Relaxed structures: ZnO/Mg0.125Cd0.125Zn0.75O on In0.125Ga0.875N(10−10)

Each layer is strained to the substrate's lattice, and an alloy is one quasirandom cell.

Bulk ZnO, strained in its (10-10) plane (ZnO), relaxed in r2SCAN+rVV10:
{"group": "Cmc2_1", "cell": {"a": 3.227, "b": 5.571, "c": 5.248}, "sites": [["O", "4a", 0, 0.3329, 0.8742], ["Zn", "4a", 0, 0.3332, 0.2508]]}

Bulk Mg0.125Cd0.125Zn0.75O, strained in its (10-10) plane (2 Cd, 2 Mg, 16 O and 12 Zn atoms), relaxed in r2SCAN+rVV10:
32
Lattice="10.496 0 0 0 6.454 0 0 -3.227 5.7484" pbc="T T T"
O 6.185 1.611 0.924
O 5.892 4.842 0.94
Mg 9.177 4.827 0.924
O 0.649 4.854 0.93
Cd 4.011 1.627 1
Zn 9.098 1.61 0.972
Zn 3.9 4.855 0.964
O 0.584 1.601 1.1
Mg 1.243 -0.018 1.948
Zn 6.604 -0.034 1.921
O 8.57 -0.047 1.922
Zn 1.226 3.247 1.931
Zn 6.591 3.26 1.921
O 8.556 3.257 1.921
O 3.198 -0.097 2.008
O 3.199 3.35 2.011
Zn 3.967 0.037 3.8
O 5.953 0.01 3.79
Zn 9.125 0.03 3.818
O 0.585 0.119 3.765
O 0.575 3.091 3.765
Zn 3.96 3.205 3.807
O 5.948 3.218 3.792
Zn 9.113 3.187 3.813
O 3.447 -1.604 4.683
Zn 6.592 -1.613 4.742
Cd 1.273 -1.62 4.818
O 8.582 -1.618 4.791
Zn 1.305 1.603 4.81
O 3.31 1.619 4.813
Zn 6.528 1.614 4.802
O 8.495 1.608 4.828

A superlattice of the two layers (4 Cd, 4 Mg, 64 O and 56 Zn atoms), relaxed in r2SCAN:
128
Lattice="10.496 0 0 0 6.454 0 0 0 22.6377" pbc="T T T"
O 5.961 1.61 0.905
Zn 9.102 1.607 0.912
O 0.672 4.837 0.889
Zn 3.896 4.834 0.88
O 5.878 4.837 0.87
Zn 9.181 4.835 0.871
Zn 3.985 1.61 0.976
O 0.564 1.609 1.122
O 3.275 3.228 1.841
Zn 6.551 3.249 1.833
O 8.523 3.248 1.841
O 3.276 6.443 1.839
Zn 6.55 6.426 1.833
O 8.522 6.422 1.841
Zn 1.291 3.249 1.897
Zn 1.292 6.424 1.897
Zn 3.939 3.218 3.699
O 5.917 3.22 3.7
Zn 9.18 3.222 3.7
Zn 3.939 6.447 3.699
O 5.917 6.444 3.7
Zn 9.18 6.442 3.7
O 0.661 3.233 3.756
O 0.661 6.433 3.755
O 3.294 1.606 4.627
Zn 6.57 1.604 4.634
O 8.546 1.605 4.639
O 3.298 4.833 4.616
Zn 6.569 4.831 4.636
O 8.541 4.833 4.645
Zn 1.312 1.606 4.653
Zn 1.323 4.833 4.678
O 0.679 1.612 6.522
Zn 3.946 1.611 6.49
O 5.926 1.609 6.503
Zn 9.198 1.61 6.505
O 0.668 4.839 6.524
Zn 3.96 4.838 6.463
O 5.934 4.836 6.505
Zn 9.191 4.837 6.504
Zn 1.326 3.23 7.442
O 3.303 3.241 7.393
Zn 6.571 3.222 7.442
O 8.545 3.223 7.437
Zn 1.325 6.448 7.444
O 3.303 6.437 7.392
Zn 6.572 6.451 7.442
O 8.546 6.452 7.439
Zn 3.947 3.261 9.249
Zn 3.946 6.426 9.248
O 5.925 0.003 9.314
O 5.926 3.229 9.315
O 0.663 3.265 9.292
Zn 9.185 3.253 9.299
O 0.666 6.425 9.295
Zn 9.188 6.431 9.301
O 3.223 1.617 10.019
Zn 1.257 1.622 10.185
Zn 6.622 1.616 10.218
O 8.594 1.616 10.233
Zn 1.327 4.841 10.27
O 3.318 4.844 10.266
Zn 6.548 4.844 10.269
O 8.527 4.842 10.269
O 0.677 1.611 12.058
Cd 3.948 1.627 12.053
O 6.121 1.616 12.121
Zn 9.175 1.627 12.126
O 5.914 4.849 12.15
Mg 9.173 4.839 12.116
O 0.633 4.866 12.112
Zn 3.924 4.863 12.158
Mg 1.25 0.02 13.045
Zn 1.242 3.232 13.029
Zn 6.591 3.248 13.101
O 8.562 3.249 13.07
Zn 6.611 6.443 13.102
O 8.582 6.443 13.067
O 3.212 3.337 13.159
O 3.197 6.378 13.159
O 0.587 0.14 14.861
O 0.579 3.079 14.864
Zn 3.961 0.035 14.953
O 5.947 0.012 14.961
Zn 9.129 0.039 14.963
Zn 3.956 3.201 14.96
O 5.943 3.222 14.965
Zn 9.118 3.192 14.96
O 3.438 4.847 15.846
Zn 1.297 1.604 15.941
Cd 1.261 4.839 15.911
Zn 6.584 4.845 15.903
O 8.583 4.843 15.926
O 3.298 1.617 15.966
Zn 6.526 1.617 15.956
O 8.495 1.614 15.969
O 0.632 1.634 17.803
O 5.882 1.617 17.832
Mg 9.165 1.608 17.807
O 6.154 4.841 17.821
Zn 3.892 1.633 17.86
Zn 9.105 4.845 17.851
Cd 3.976 4.852 17.926
O 0.597 4.835 17.965
Zn 1.221 0.031 18.808
Zn 6.584 0.035 18.804
O 8.549 0.036 18.789
Mg 1.221 3.209 18.825
Zn 6.593 3.196 18.805
O 8.562 3.189 18.789
O 3.19 0.144 18.931
O 3.173 3.111 18.927
O 0.568 3.308 20.644
O 0.563 6.35 20.646
Zn 3.95 0.003 20.73
Zn 3.953 3.222 20.719
O 5.933 3.227 20.662
Zn 9.107 3.238 20.688
O 5.931 6.447 20.664
Zn 9.103 6.437 20.68
Zn 1.279 4.826 21.64
O 3.273 4.838 21.642
Zn 6.527 4.836 21.646
Cd 1.315 1.603 21.731
O 3.493 1.616 21.729
Zn 6.524 1.61 21.651
O 8.518 1.609 21.658
O 8.493 4.838 21.661
